Relaxed structures from a DFT study of an O vacancy near the interface of amorphous HfO2 on amorphous InGaZn4O7

They can include metastable forms and reference structures, such as a clean host or a free molecule. Learned potentials proposed many of the starting structures, and made any amorphous part.

A periodic cell (Ga11Hf40In11O156Zn44, charge +2), relaxed in r2SCAN:
262
Lattice="11 0 0 0 11 0 0 0 26.5684" pbc="T T T"
O 4.414 8.687 0.019
O 3.036 6.52 0.506
O 0.053 7.272 0.667
In 1.498 2.662 0.877
O 6.778 9.054 0.91
O 9.712 9.61 0.985
O 1.905 10.091 1.121
Zn 0.117 10.931 1.063
Zn 7.36 7.208 1.176
O 6.181 5.658 1.286
Zn 2.866 8.438 1.268
Zn 5.916 1.893 1.412
O 1.335 4.626 1.444
O 5.202 0.065 1.56
In 7.955 10.608 1.627
Zn 4.382 6.024 1.886
O 10.854 1.686 2.026
Zn 3.319 0.116 2.084
Zn 10.18 7.985 2.275
O 7.758 1.529 2.36
O 2.615 1.897 2.47
O 5.311 3.364 2.492
Zn 5.537 9.209 2.505
O 8.869 4.187 2.666
Zn 6.886 4.426 2.68
O 4.201 7.879 2.726
Ga 9.28 2.428 2.8
O 8.418 7.316 2.831
Zn 1.444 5.23 3.237
O 3.435 5.499 3.58
O 7.036 9.987 3.603
Zn 0.971 1.867 3.738
In 3.714 3.272 3.741
O 0.078 6.512 3.709
O 10.291 9.182 3.973
O 3.945 10.576 3.952
In 9.012 5.729 4.148
Zn 5.741 0.272 4.359
O 1.697 3.566 4.418
Ga 3.689 7.17 4.432
O 9.934 1.882 4.518
Zn 8.188 8.711 4.505
O 7.045 4.883 4.609
O 2.197 8.352 4.585
Zn 10.126 10.953 4.741
Ga 0.416 7.937 4.829
O 4.985 2.084 5.019
O 1.265 0.315 5.096
Ga 2.733 10.048 5.175
Zn 6.348 3.363 5.48
O 5.063 7.42 5.601
O 8.25 7.189 5.702
Zn 0.97 4.628 5.94
O 9.987 4.918 5.878
Zn 9.514 3.031 6.13
Zn 6.494 6.147 6.08
O 8.873 10.385 6.119
O 2.236 5.982 6.413
O 5.978 10.87 6.359
O 0.054 7.904 6.615
Ga 1.161 1.304 6.686
Zn 5.361 9 6.679
Zn 4.623 1.304 6.768
O 7.724 2.387 6.751
O 0.399 2.932 6.94
O 5.354 4.493 6.893
O 3.333 9.544 6.874
Ga 7.652 0.474 6.956
In 9.464 6.513 7.342
Zn 3.661 5.188 7.44
Zn 10.145 9.522 7.375
O 2.825 1.119 7.456
O 0.138 0.193 7.75
Zn 1.861 7.471 7.667
O 7.674 5.407 7.956
O 6.359 8.279 8.236
In 6.58 3.561 8.415
O 5.199 1.957 8.543
Ga 2.648 10.375 8.483
Zn 0.642 3.83 8.73
O 7.674 0.209 8.775
O 10.738 5.555 8.767
O 3.501 6.788 8.829
O 9.386 8.331 8.765
O 2.61 4.022 8.907
O 1.492 8.963 8.898
Zn 3.284 2.232 9.274
Zn 4.631 8.275 9.27
Ga 0.243 0.845 9.483
In 6.771 6.35 9.536
Zn 5.723 0.44 9.601
O 4.193 10.144 9.619
O 10.696 2.526 9.822
In 7.693 9.276 9.776
O 2.041 0.641 9.887
O 5.373 4.801 10.039
In 10.926 8.854 10.324
O 7.367 3.014 10.417
In 3.303 5.402 10.408
Zn 8.202 1.235 10.547
Ga 10.299 5.834 10.511
O 10.126 10.803 10.452
O 6.079 7.913 10.696
O 8.429 6.035 10.881
O 6.816 10.881 11.129
O 4.037 1.936 11.158
O 0.492 7.065 11.181
Zn 5.566 3.217 11.326
O 8.901 8.817 11.499
Zn 8.418 4.166 11.623
In 3.361 10.841 11.586
Zn 10.695 2.511 11.773
O 10.417 4.457 11.752
O 2.249 4.506 12.021
O 3.714 6.739 12.082
O 1.663 9.668 12.084
Zn 2.047 7.794 12.317
Ga 5.212 7.773 12.303
Zn 9.421 10.533 12.314
O 9.05 1.493 12.403
Zn 2.635 2.61 12.364
Zn 8.327 7.316 12.526
O 4.713 9.474 12.668
O 0.982 1.68 12.931
Zn 6.361 10.687 13.012
O 5.104 3.876 13.112
Zn 0.577 5.294 13.124
O 6.493 7.011 13.361
O 8.203 4.05 13.545
Zn 3.466 5.027 13.51
O 3.785 0.557 13.664
Zn 6.444 5.003 13.789
Zn 1.1 10.586 13.8
O 6.593 1.524 13.855
O 9.478 6.597 13.911
O 1.432 6.896 13.905
O 10.219 9.808 13.924
Ga 8.318 2.232 14.047
O 7.267 9.515 14.292
O 2.865 2.99 14.36
Zn 10.811 7.95 14.399
Zn 3.881 9.775 14.531
Hf 4.763 2.104 14.603
O 10.883 4.208 14.705
Hf 0.913 2.423 14.909
O 2.028 9.267 15.124
O 9.67 1.623 15.243
Hf 9.197 5.173 15.303
O 3.234 5.545 15.331
O 4.464 8.058 15.346
O 7.169 5.795 15.4
Hf 6.563 7.815 15.438
Hf 8.851 10.162 15.451
O 1.174 0.59 15.565
Hf 2.393 7.298 15.859
O 5.16 3.747 15.951
O 8.078 3.541 16.054
O 8.473 8.257 16.165
O 4.84 1.025 16.268
O 0.37 7.263 16.256
O 7.721 0.533 16.441
O 10.416 9.704 16.629
O 1.726 3.063 16.681
Hf 3.309 4.317 16.926
O 6.09 9.356 16.907
Hf 1.394 10.175 17.022
Hf 6.529 4.709 17.121
O 5.882 6.704 17.25
Hf 8.819 2.102 17.337
O 9.004 5.891 17.355
O 2.849 8.701 17.47
Hf 6.018 0.305 17.625
Hf 10.012 7.867 17.61
O 2.619 6.073 17.764
Hf 4.789 8.279 17.965
O 10.335 3.433 18.069
O 2.118 0.615 18.155
O 10.349 0.909 18.194
O 4.848 4.388 18.351
Hf 1.033 2.201 18.475
O 7.66 3.587 18.524
O 7.758 0.909 18.85
O 0.339 9.231 18.817
O 8.648 8.948 18.912
O 4.885 10.12 18.893
O 2.383 3.765 18.974
O 0.045 6.512 18.958
O 5.288 1.714 19.214
Hf 9.484 4.914 19.153
Hf 9.457 10.756 19.648
Hf 1.804 5.705 19.666
O 5.734 7.735 19.783
Hf 4.244 3.373 20.016
O 2.684 7.501 20.423
Hf 7.668 8.051 20.444
Hf 4.48 0.168 20.524
O 0.789 2.016 20.491
Hf 7.287 2.267 20.518
O 0.018 4.686 20.629
O 8.842 6.484 20.56
Hf 1.188 8.959 20.562
O 2.522 10.417 20.669
O 8.739 3.84 20.776
O 9.107 1.345 20.895
O 5.906 3.719 21.042
O 3.264 4.915 21.053
O 10.919 10.51 21.094
O 3.438 1.807 21.177
O 6.301 0.623 21.352
O 8.404 9.74 21.363
Hf 10.304 2.828 21.614
Hf 4.632 7.601 21.593
Hf 1.705 0.827 21.943
O 4.78 9.666 21.873
O 10.854 8.011 22.021
Hf 10.106 5.93 22.214
O 5.448 5.989 22.332
O 6.708 8.14 22.254
O 1.24 5.983 22.392
O 7.459 2.61 22.73
Hf 6.615 10.229 22.806
O 1.561 3.156 22.869
O 10.879 1.215 23.01
Hf 6.428 4.358 22.985
Hf 2.763 4.675 22.996
O 1.44 9.766 23.003
Hf 9.98 10.095 22.988
O 10.209 4.119 23.201
O 8.167 5.794 23.188
O 3.485 7.593 23.262
Hf 1.421 7.716 23.521
O 8.323 0.118 23.596
O 4.533 3.632 23.594
O 2.488 0.954 23.832
O 8.875 8.544 23.932
O 5.723 0.664 24.209
Hf 7.244 7.315 24.207
O 6.075 9.024 24.534
Hf 0.484 2.531 24.598
Hf 7.66 1.72 24.682
O 2.457 5.816 24.708
O 10.94 6.857 24.664
Hf 4.081 2.019 24.851
Zn 9.199 4.313 24.95
O 10.818 9.867 24.911
O 7.304 3.882 24.952
O 5.66 6.183 25.048
O 9.505 2.231 25.102
Hf 1.9 10.494 25.179
Hf 3.962 7.259 25.307
O 2.138 8.468 25.308
O 2.421 3.029 25.558
O 0.024 4.226 25.74
Hf 9.902 8.269 25.792
O 3.717 0.214 25.877
O 8.26 7.091 25.983
O 0.829 1.045 26.077
Hf 5.574 10.304 26.094
O 7.284 0.512 26.334
O 5.313 2.695 26.262
Zn 6.003 4.556 26.254
Hf 1.135 5.813 26.364

A periodic cell (Ga11Hf40In11O156Zn44, charge +2), relaxed in r2SCAN:
262
Lattice="11 0 0 0 11 0 0 0 26.5684" pbc="T T T"
O 4.401 8.7 0.04
O 3.019 6.545 0.536
O 0.068 7.304 0.673
In 1.465 2.679 0.897
O 6.791 9.039 0.907
O 9.714 9.627 0.953
O 1.923 10.102 1.096
Zn 0.088 10.948 1.144
Zn 7.378 7.189 1.164
O 6.182 5.653 1.285
Zn 2.896 8.431 1.334
Zn 5.924 1.893 1.39
O 1.315 4.637 1.462
O 5.24 0.053 1.592
In 7.95 10.605 1.634
Zn 4.388 6.023 1.894
Zn 3.361 0.145 2.1
O 10.846 1.69 2.074
Zn 10.173 7.975 2.267
O 7.758 1.525 2.371
O 2.604 1.897 2.474
O 5.309 3.357 2.476
Zn 5.562 9.178 2.514
O 8.865 4.186 2.677
Zn 6.88 4.424 2.683
Ga 9.266 2.429 2.837
O 8.419 7.314 2.83
O 4.216 7.867 2.768
Zn 1.446 5.234 3.251
O 3.439 5.486 3.58
O 7.044 9.979 3.608
In 3.719 3.268 3.738
O 0.073 6.512 3.713
Zn 0.973 1.875 3.766
O 10.293 9.194 3.953
O 3.937 10.586 3.963
In 9.01 5.729 4.154
Zn 5.744 0.269 4.347
O 1.705 3.568 4.43
Ga 3.669 7.137 4.477
Zn 8.196 8.716 4.52
O 9.924 1.885 4.55
O 7.042 4.885 4.612
O 2.19 8.356 4.561
Ga 0.41 7.946 4.819
Zn 10.124 10.954 4.755
O 4.995 2.083 5.011
O 1.256 0.311 5.102
Ga 2.726 10.042 5.177
Zn 6.355 3.361 5.483
O 5.06 7.406 5.623
O 8.257 7.188 5.703
Zn 0.984 4.646 5.946
O 9.998 4.924 5.885
Zn 6.5 6.141 6.096
O 8.865 10.367 6.119
Zn 9.518 3.042 6.155
O 2.276 6.014 6.358
O 5.973 10.865 6.354
O 0.064 7.911 6.608
Ga 1.159 1.308 6.689
Zn 5.363 8.996 6.679
Zn 4.627 1.31 6.761
O 7.724 2.384 6.757
O 0.415 2.945 6.942
O 5.347 4.478 6.891
O 3.309 9.506 6.875
Ga 7.649 0.468 6.955
In 9.468 6.519 7.347
O 2.827 1.1 7.443
Zn 3.664 5.199 7.438
Zn 10.153 9.523 7.382
Zn 1.9 7.518 7.626
O 0.112 0.213 7.744
O 7.663 5.413 7.945
O 6.361 8.281 8.236
In 6.573 3.559 8.417
O 5.193 1.952 8.54
Ga 2.648 10.378 8.483
Zn 0.639 3.826 8.739
O 7.67 0.206 8.772
O 10.727 5.544 8.768
O 3.493 6.793 8.819
O 9.388 8.327 8.762
O 2.609 4.026 8.893
O 1.476 8.98 8.887
Zn 3.283 2.236 9.271
Zn 4.633 8.273 9.271
Ga 0.234 0.844 9.484
In 6.77 6.346 9.539
Zn 5.719 0.437 9.601
O 4.188 10.142 9.613
O 10.685 2.525 9.824
In 7.692 9.273 9.773
O 2.035 0.65 9.879
O 5.365 4.8 10.033
In 10.928 8.852 10.329
O 7.359 3.013 10.415
In 3.293 5.405 10.402
O 10.119 10.799 10.449
Zn 8.195 1.234 10.545
Ga 10.297 5.83 10.512
O 6.072 7.909 10.694
O 8.426 6.031 10.878
O 6.813 10.876 11.125
O 4.032 1.933 11.153
O 0.495 7.059 11.172
Zn 5.558 3.217 11.326
O 8.898 8.809 11.494
Zn 8.413 4.163 11.623
In 3.352 10.84 11.582
Zn 10.687 2.507 11.776
O 10.411 4.453 11.752
O 2.243 4.5 12.013
O 3.706 6.735 12.075
O 1.653 9.663 12.074
Zn 2.042 7.79 12.318
Ga 5.205 7.766 12.304
Zn 9.411 10.529 12.31
O 9.042 1.488 12.399
Zn 2.627 2.604 12.361
Zn 8.322 7.314 12.528
O 4.702 9.47 12.651
O 0.975 1.674 12.928
Zn 6.347 10.681 13.008
O 5.093 3.87 13.111
Zn 0.567 5.287 13.129
O 6.49 6.996 13.351
O 8.193 4.042 13.543
Zn 3.454 5.019 13.508
O 3.782 0.548 13.66
O 6.584 1.517 13.85
Zn 6.434 4.993 13.789
Zn 1.086 10.579 13.795
O 9.476 6.587 13.908
O 1.428 6.887 13.9
O 10.209 9.796 13.915
Ga 8.308 2.224 14.046
O 7.252 9.498 14.278
O 2.857 2.979 14.354
Zn 10.807 7.941 14.404
Zn 3.867 9.764 14.519
Hf 4.755 2.098 14.602
O 10.873 4.2 14.704
Hf 0.907 2.415 14.912
O 2.014 9.258 15.118
O 9.661 1.622 15.24
Hf 9.185 5.163 15.301
O 3.218 5.526 15.331
O 4.446 8.032 15.291
O 7.157 5.785 15.399
Hf 6.543 7.803 15.43
Hf 8.836 10.14 15.44
O 1.156 0.578 15.555
Hf 2.395 7.29 15.85
O 5.153 3.741 15.952
O 8.065 3.53 16.052
O 8.459 8.242 16.158
O 4.835 1.023 16.267
O 0.369 7.26 16.255
O 7.714 0.513 16.43
O 10.4 9.692 16.62
O 1.722 3.058 16.681
Hf 3.309 4.305 16.932
O 6.055 9.339 16.883
Hf 1.378 10.162 17.019
Hf 6.524 4.699 17.125
O 5.861 6.694 17.242
Hf 8.815 2.088 17.327
O 8.996 5.876 17.348
O 2.85 8.695 17.46
Hf 6.013 0.289 17.614
Hf 10.008 7.857 17.611
O 2.629 6.068 17.763
Hf 4.779 8.263 17.981
O 2.114 0.62 18.113
O 10.333 3.416 18.06
O 10.347 0.9 18.182
O 4.849 4.371 18.361
Hf 1.031 2.191 18.478
O 7.662 3.579 18.527
O 7.747 0.903 18.833
O 0.304 9.231 18.82
O 0.044 6.49 18.943
O 8.616 8.924 18.897
O 4.914 10.098 18.899
O 2.386 3.755 18.978
Hf 9.485 4.898 19.144
O 5.271 1.701 19.215
Hf 9.453 10.724 19.614
Hf 1.808 5.703 19.653
O 5.724 7.708 19.791
Hf 4.238 3.362 20.033
O 2.684 7.495 20.41
Hf 7.66 8.029 20.442
Hf 4.486 0.157 20.519
O 0.823 1.996 20.503
Hf 7.292 2.253 20.51
O 8.827 6.458 20.534
O 0.031 4.67 20.62
Hf 1.213 8.972 20.583
O 2.52 10.46 20.551
O 8.748 3.828 20.781
O 9.109 1.333 20.868
O 5.909 3.706 21.041
O 3.267 4.922 21.057
O 10.884 10.507 21.054
O 3.467 1.788 21.237
O 6.311 0.604 21.348
O 8.393 9.725 21.35
Hf 10.315 2.797 21.599
Hf 4.627 7.584 21.604
O 4.753 9.652 21.88
Hf 1.73 0.78 21.959
O 10.771 7.977 22.032
Hf 10.103 5.902 22.188
O 5.486 5.986 22.335
O 6.701 8.139 22.257
O 1.226 5.989 22.425
O 7.458 2.591 22.727
O 1.502 9.659 22.715
Hf 6.607 10.218 22.805
O 1.628 3.137 22.923
Hf 9.962 10.08 22.935
O 10.893 1.189 22.99
Hf 6.44 4.346 22.979
Hf 2.77 4.707 23.012
O 10.233 4.082 23.191
O 8.19 5.793 23.186
O 3.461 7.492 23.254
Hf 1.388 7.758 23.511
O 8.32 0.11 23.583
O 4.546 3.646 23.609
O 2.427 0.852 23.914
O 8.845 8.575 23.959
O 5.716 0.641 24.21
Hf 7.243 7.302 24.206
O 6.048 9.002 24.539
Hf 0.504 2.483 24.597
Hf 7.663 1.715 24.672
O 10.952 6.851 24.701
Hf 4.079 2.021 24.839
O 2.479 5.771 24.771
O 10.947 9.777 24.783
O 7.327 3.881 24.944
Zn 9.228 4.289 24.935
O 9.512 2.205 25.083
O 5.662 6.188 25.065
Hf 3.953 7.253 25.319
O 2.187 8.49 25.264
Hf 1.96 10.497 25.419
O 2.426 2.965 25.596
O 0.049 4.19 25.747
Hf 9.909 8.277 25.77
O 3.769 0.264 25.962
O 8.28 7.077 25.977
O 0.777 1.031 26.145
Hf 5.599 10.289 26.099
O 5.334 2.69 26.233
Zn 6.014 4.553 26.242
O 7.292 0.507 26.336
Hf 1.124 5.813 26.37

A periodic cell (Ga11Hf40In11O156Zn44), relaxed in r2SCAN:
262
Lattice="11 0 0 0 11 0 0 0 26.5684" pbc="T T T"
O 4.368 8.688 0.033
O 3.002 6.529 0.535
O 0.036 7.279 0.624
In 1.47 2.655 0.917
O 6.755 9.023 0.927
O 9.711 9.61 0.898
O 1.925 10.078 1.099
Zn 7.369 7.183 1.165
Zn 0.083 10.923 1.192
O 6.171 5.651 1.259
Zn 5.924 1.877 1.396
O 1.286 4.623 1.442
Zn 2.92 8.411 1.406
O 5.232 0.042 1.578
In 7.951 10.575 1.638
Zn 4.395 6.026 1.926
Zn 3.368 0.129 2.14
O 10.848 1.681 2.065
Zn 10.168 7.954 2.244
O 7.767 1.517 2.321
O 5.293 3.36 2.422
O 2.61 1.878 2.481
O 8.86 4.186 2.643
Zn 5.551 9.149 2.591
Zn 6.869 4.416 2.675
Ga 9.261 2.43 2.828
O 8.415 7.31 2.807
O 4.204 7.834 2.811
Zn 1.438 5.227 3.232
O 3.435 5.448 3.555
O 7.05 9.982 3.608
In 3.736 3.259 3.748
O 0.073 6.535 3.662
Zn 0.967 1.873 3.78
O 10.283 9.211 3.908
O 3.969 10.569 3.976
In 9.016 5.728 4.139
Zn 5.771 0.282 4.374
O 1.694 3.574 4.4
O 9.921 1.898 4.537
O 2.179 8.368 4.514
Zn 8.214 8.739 4.546
O 7.049 4.888 4.589
Ga 3.586 7.033 4.602
Ga 0.401 7.97 4.782
Zn 10.131 10.964 4.754
O 5.03 2.086 5
O 1.262 0.304 5.096
Ga 2.733 10.027 5.176
Zn 6.4 3.361 5.501
O 5.078 7.396 5.607
O 8.283 7.188 5.687
Zn 1.042 4.68 5.916
O 10.051 4.948 5.864
Zn 6.52 6.141 6.096
O 8.874 10.338 6.104
Zn 9.559 3.062 6.156
O 2.41 6.081 6.205
O 5.981 10.861 6.372
O 0.113 7.917 6.587
Ga 1.183 1.317 6.682
Zn 5.381 8.982 6.66
Zn 4.657 1.34 6.769
O 7.765 2.38 6.753
Ga 7.675 0.464 6.949
O 0.468 2.975 6.924
O 5.375 4.477 6.892
O 3.277 9.436 6.882
In 9.498 6.529 7.339
O 2.852 1.065 7.427
Zn 3.692 5.212 7.438
Zn 10.197 9.531 7.372
Zn 1.991 7.623 7.542
O 0.091 0.257 7.732
O 7.701 5.418 7.929
O 6.377 8.276 8.229
In 6.62 3.551 8.414
Ga 2.668 10.393 8.494
O 5.197 1.966 8.56
Zn 0.648 3.838 8.726
O 7.685 0.215 8.774
O 10.751 5.56 8.778
O 3.474 6.812 8.787
O 9.412 8.345 8.752
O 2.623 4.047 8.87
O 1.471 9.019 8.887
Zn 4.647 8.275 9.249
Zn 3.298 2.257 9.277
Ga 0.246 0.863 9.477
In 6.777 6.345 9.521
Zn 5.737 0.433 9.589
O 4.198 10.144 9.631
O 10.691 2.545 9.824
In 7.7 9.275 9.758
O 2.051 0.683 9.88
O 5.357 4.825 10.057
In 10.922 8.857 10.309
O 7.368 3.028 10.446
In 3.286 5.43 10.391
Zn 8.204 1.249 10.541
Ga 10.309 5.841 10.517
O 10.143 10.821 10.464
O 6.075 7.922 10.691
O 8.434 6.049 10.889
O 6.822 10.893 11.138
O 4.026 1.959 11.188
O 0.492 7.08 11.205
Zn 5.553 3.242 11.321
O 8.899 8.825 11.497
Zn 8.421 4.183 11.63
In 3.377 10.863 11.594
Zn 10.69 2.522 11.767
O 10.416 4.471 11.771
O 2.241 4.531 12.036
O 3.705 6.749 12.101
O 1.683 9.698 12.118
Zn 2.045 7.815 12.319
Ga 5.209 7.783 12.286
Zn 9.411 10.54 12.302
O 9.056 1.5 12.421
Zn 2.62 2.637 12.372
Zn 8.313 7.323 12.512
O 4.71 9.474 12.71
O 0.972 1.711 12.949
Zn 6.357 10.7 13.011
O 5.106 3.881 13.138
Zn 0.598 5.305 13.122
O 6.471 7.022 13.377
Zn 3.481 5.055 13.506
O 8.215 4.068 13.569
O 3.798 0.563 13.7
Zn 6.452 5.015 13.786
Zn 1.093 10.605 13.802
O 6.602 1.532 13.877
O 9.45 6.621 13.924
O 1.425 6.924 13.921
O 10.207 9.822 13.928
Ga 8.325 2.242 14.042
O 7.249 9.511 14.298
O 2.863 3.004 14.386
Zn 10.796 7.961 14.387
Zn 3.863 9.773 14.549
Hf 4.764 2.123 14.601
O 10.892 4.245 14.724
Hf 0.899 2.443 14.918
O 2.015 9.273 15.157
O 9.681 1.683 15.263
Hf 9.194 5.19 15.306
O 3.225 5.562 15.338
O 7.159 5.804 15.412
Hf 6.56 7.816 15.442
Hf 8.832 10.149 15.444
O 4.444 8.08 15.46
O 1.154 0.599 15.559
Hf 2.354 7.298 15.881
O 5.156 3.77 15.968
O 8.069 3.566 16.081
O 8.463 8.249 16.163
O 4.857 1.067 16.287
O 0.332 7.247 16.261
O 7.736 0.542 16.43
O 10.396 9.698 16.622
O 1.71 3.083 16.695
Hf 3.308 4.317 16.922
O 6.112 9.375 16.904
Hf 1.363 10.193 17.029
Hf 6.527 4.725 17.139
Hf 8.823 2.116 17.33
O 5.889 6.713 17.271
O 8.984 5.897 17.377
O 2.792 8.706 17.515
Hf 6.031 0.315 17.618
Hf 9.995 7.87 17.625
O 2.6 6.066 17.766
Hf 4.765 8.301 17.922
O 2.119 0.653 18.108
O 10.33 3.439 18.081
O 10.354 0.916 18.183
O 4.837 4.391 18.371
Hf 1.028 2.212 18.488
O 7.657 3.599 18.548
O 7.755 0.922 18.836
O 0.252 9.274 18.836
O 8.592 8.943 18.89
O 4.878 10.13 18.862
O 2.381 3.763 18.992
O 0.041 6.525 18.969
O 5.275 1.719 19.225
Hf 9.466 4.913 19.166
Hf 9.461 10.728 19.612
Hf 1.794 5.706 19.67
O 5.694 7.751 19.773
Hf 4.235 3.372 20.034
O 2.674 7.494 20.416
Hf 7.632 8.043 20.429
Hf 4.469 0.161 20.502
O 0.821 2.002 20.512
Hf 7.286 2.259 20.521
O 8.807 6.474 20.541
O 2.503 10.479 20.501
O 0.02 4.678 20.625
Hf 1.213 8.973 20.573
O 8.739 3.83 20.796
O 9.108 1.34 20.877
O 5.903 3.715 21.045
O 3.261 4.925 21.065
O 10.885 10.517 21.066
O 3.46 1.785 21.246
O 6.303 0.594 21.332
O 8.388 9.73 21.336
Hf 10.315 2.809 21.608
Hf 4.607 7.592 21.593
O 4.719 9.664 21.872
Hf 1.722 0.762 21.959
O 10.76 7.998 22.024
Hf 10.087 5.928 22.217
O 6.677 8.16 22.243
O 5.495 5.998 22.3
O 1.22 6.001 22.406
O 7.42 2.593 22.736
O 1.574 9.633 22.652
Hf 6.576 10.228 22.81
O 1.606 3.132 22.937
Hf 9.918 10.097 22.92
O 10.88 1.182 22.989
Hf 6.424 4.362 22.985
Hf 2.744 4.706 23.014
O 10.211 4.099 23.185
O 8.166 5.809 23.173
O 3.454 7.462 23.255
Hf 1.375 7.776 23.494
O 8.289 0.125 23.572
O 4.526 3.653 23.604
O 2.389 0.834 23.927
O 8.81 8.589 23.939
O 5.692 0.633 24.186
Hf 7.211 7.308 24.196
O 6.022 8.996 24.535
Hf 0.503 2.434 24.614
O 10.908 6.826 24.636
Hf 7.624 1.722 24.692
O 10.969 9.733 24.712
Hf 4.072 2.004 24.821
O 2.462 5.744 24.772
O 7.339 3.898 24.943
Zn 9.239 4.269 24.94
O 5.64 6.164 25.031
O 9.494 2.188 25.072
Hf 3.929 7.229 25.33
O 2.164 8.465 25.256
Hf 1.966 10.471 25.47
O 2.434 2.929 25.616
O 0.055 4.16 25.727
Hf 9.893 8.265 25.735
O 3.766 0.256 25.952
O 8.252 7.089 25.955
O 0.757 0.994 26.148
Hf 5.587 10.265 26.125
O 5.395 2.641 26.173
Zn 6.017 4.537 26.248
O 7.299 0.454 26.308
Hf 1.113 5.792 26.367
